Relaxed surfaces of CoTi2O5 (Cmcm)

Miller indices refer to the conventional cell with roughly a = 3.7 Å, b = 9.7 Å, c = 10.1 Å. A slab's termination, or an adsorbate's site, needn't be the most stable one. Unless it was free, the lattice is the bulk crystal's, which may come from another functional.

A (023) slab with NH3 added as an adsorbate (Co12H3NO60Ti24), relaxed in HSE06+D4 with the first 58 atoms held:
100
Lattice="7.4389 0 0 1.8604 17.6938 0 0 0 22.6015" pbc="T T F"
O 1.859 6.641 6.102
O 5.579 6.641 6.102
O 3.72 0.892 6.536
O 7.439 0.892 6.536
O 1.86 3.606 6.622
O 5.579 3.606 6.621
O 3.719 8.847 6.841
O 7.439 8.847 6.841
Co 3.719 2.807 6.903
Co 7.439 2.807 6.903
O 1.861 14.755 6.941
O 5.58 14.756 6.941
Ti 1.86 8.17 7.096
Ti 5.579 8.17 7.096
O 3.72 16.501 7.284
O 7.44 16.501 7.284
Ti 1.861 17.07 7.301
Ti 5.58 17.069 7.301
Ti 1.86 5.289 7.361
Ti 5.579 5.289 7.361
Ti 3.72 14.424 7.443
Ti 7.44 14.424 7.443
Co 3.719 10.627 7.765
Co 7.439 10.627 7.765
O 3.72 12.634 7.843
O 7.439 12.634 7.843
O 3.719 5.089 7.85
O 7.439 5.089 7.85
O 1.86 10.076 8.305
O 5.579 10.076 8.305
O 1.86 7.167 8.526
O 5.58 7.167 8.526
O 3.719 2.578 8.869
O 7.439 2.578 8.869
O 1.861 17.383 9.167
O 5.58 17.382 9.167
O 3.72 14.716 9.268
O 7.439 14.716 9.268
O 1.86 4.719 9.536
O 5.579 4.719 9.536
Ti 3.719 4.272 9.74
Ti 7.439 4.272 9.74
Co 3.721 16.689 9.703
Co 7.44 16.689 9.703
Ti 3.72 12.972 9.948
Ti 7.439 12.972 9.948
O 3.72 10.892 10.022
O 7.439 10.892 10.022
O 1.86 12.531 10.079
O 5.58 12.531 10.079
Ti 1.86 10.452 10.153
Ti 5.58 10.452 10.153
Ti 3.72 1.458 10.361
Ti 7.439 1.458 10.361
Co 1.859 6.735 10.399
Co 5.579 6.735 10.399
O 1.86 1.011 10.566
O 5.579 1.011 10.566
O 1.861 8.729 10.83
O 5.579 8.73 10.83
O 7.439 6.028 10.934
O 3.719 6.02 10.955
O 3.72 3.144 11.209
O 7.439 3.149 11.221
O 3.673 16.235 11.579
O 7.487 16.235 11.579
O 3.718 13.348 11.768
O 7.442 13.347 11.768
O 3.72 0.527 12.142
O 1.862 10.772 12.248
O 5.577 10.773 12.247
O 7.439 0.683 12.251
Co 1.86 12.798 12.339
Co 5.579 12.804 12.334
Ti 1.859 8.999 12.638
Ti 5.58 9 12.638
Ti 1.877 0.43 12.682
Ti 5.561 0.429 12.682
Ti 3.719 6.391 12.787
Ti 7.438 6.387 12.772
O 1.861 6.949 12.788
O 5.577 6.95 12.787
Ti 3.712 15.268 13.003
Ti 7.447 15.267 13.003
O 3.719 8.666 13.138
O 7.439 8.676 13.134
Co 3.72 2.994 13.187
O 5.58 14.598 13.245
Co 7.436 2.89 13.272
O 1.86 14.58 13.277
O 1.979 2.058 13.444
O 5.46 2.057 13.442
O 3.72 4.923 13.612
O 7.436 4.922 13.571
O 3.725 16.79 13.97
O 7.435 16.79 13.97
N 7.442 2.655 15.369
H 6.64 2.112 15.663
H 0.85 2.183 15.66
H 7.403 3.564 15.808
